Relaxed structures: Pm-3m NiAl(110) on Cmc21 Si2N2O(110)

9 cells of NiAl(110) on 4 of Si2N2O(110), with [1-11] along [001]; the film is strained by −0.6% and −2.0% in the plane and +0.8% along its normal. The learned potential PET-MAD placed the film on the substrate, for up to three pairs of terminations. DFT then relaxed up to 6 Å on each side of the interface, with the rest of the substrate held and the rest of the film rigid, and the same atoms of each slab alone.

The strained slab of Pm-3m NiAl(110) alone (54 Al and 54 Ni atoms), relaxed in r2SCAN+rVV10:
108
Lattice="4.8488 0 0 0 20.8696 0 0 0 24" pbc="T T F"
Al 0.555 0.429 6.797
Al 3.788 2.748 6.797
Al 2.172 5.066 6.797
Al 0.555 7.385 6.797
Al 3.788 9.704 6.797
Al 2.172 12.023 6.797
Al 0.555 14.342 6.797
Al 3.788 16.661 6.797
Al 2.172 18.979 6.797
Ni 2.98 0.429 7.014
Ni 1.364 2.748 7.014
Ni 4.596 5.066 7.014
Ni 2.98 7.385 7.014
Ni 1.364 9.704 7.014
Ni 4.596 12.023 7.014
Ni 2.98 14.342 7.014
Ni 1.364 16.661 7.014
Ni 4.596 18.979 7.014
Al 2.172 1.588 8.936
Ni 4.596 1.588 8.947
Al 0.555 3.907 8.936
Ni 2.98 3.907 8.947
Ni 1.363 6.226 8.947
Al 3.788 6.226 8.936
Al 2.172 8.545 8.936
Ni 4.596 8.544 8.947
Al 0.555 10.863 8.936
Ni 2.98 10.863 8.947
Ni 1.363 13.182 8.947
Al 3.788 13.182 8.936
Al 2.172 15.501 8.936
Ni 4.596 15.501 8.947
Al 0.555 17.82 8.936
Ni 2.98 17.82 8.947
Ni 1.363 20.139 8.947
Al 3.788 20.139 8.936
Al 0.555 0.428 10.976
Ni 2.98 0.429 10.96
Ni 1.364 2.747 10.96
Al 3.788 2.747 10.976
Al 2.172 5.066 10.976
Ni 4.596 5.066 10.96
Al 0.555 7.385 10.976
Ni 2.98 7.385 10.96
Ni 1.364 9.704 10.96
Al 3.788 9.704 10.976
Al 2.172 12.023 10.976
Ni 4.596 12.023 10.96
Al 0.555 14.342 10.976
Ni 2.98 14.342 10.96
Ni 1.364 16.66 10.96
Al 3.788 16.66 10.976
Al 2.172 18.979 10.976
Ni 4.596 18.979 10.96
Al 2.171 1.588 13.008
Ni 4.596 1.588 13.017
Al 0.555 3.907 13.008
Ni 2.98 3.907 13.017
Ni 1.364 6.225 13.017
Al 3.788 6.225 13.008
Al 2.171 8.544 13.008
Ni 4.596 8.544 13.017
Al 0.555 10.863 13.008
Ni 2.98 10.863 13.017
Ni 1.364 13.182 13.017
Al 3.788 13.182 13.008
Al 2.171 15.501 13.008
Ni 4.596 15.501 13.017
Al 0.555 17.82 13.008
Ni 2.98 17.82 13.017
Ni 1.364 20.139 13.017
Al 3.788 20.139 13.008
Ni 2.979 0.428 15
Ni 1.362 2.747 15
Ni 4.595 5.065 15
Ni 2.979 7.384 15
Ni 1.362 9.703 15
Ni 4.595 12.022 15
Ni 2.979 14.341 15
Ni 1.362 16.66 15
Ni 4.595 18.979 15
Al 0.554 0.427 15.051
Al 3.787 2.746 15.051
Al 2.17 5.065 15.051
Al 0.554 7.384 15.051
Al 3.787 9.703 15.051
Al 2.17 12.022 15.051
Al 0.554 14.34 15.051
Al 3.787 16.659 15.051
Al 2.17 18.978 15.051
Ni 4.596 1.587 16.987
Ni 2.98 3.905 16.987
Ni 1.363 6.224 16.987
Ni 4.596 8.543 16.987
Ni 2.98 10.862 16.987
Ni 1.363 13.181 16.987
Ni 4.596 15.5 16.987
Ni 2.98 17.819 16.987
Ni 1.363 20.137 16.987
Al 2.171 1.585 17.143
Al 0.555 3.904 17.143
Al 3.788 6.223 17.143
Al 2.171 8.541 17.143
Al 0.555 10.86 17.143
Al 3.788 13.179 17.143
Al 2.171 15.498 17.143
Al 0.555 17.817 17.143
Al 3.788 20.136 17.143
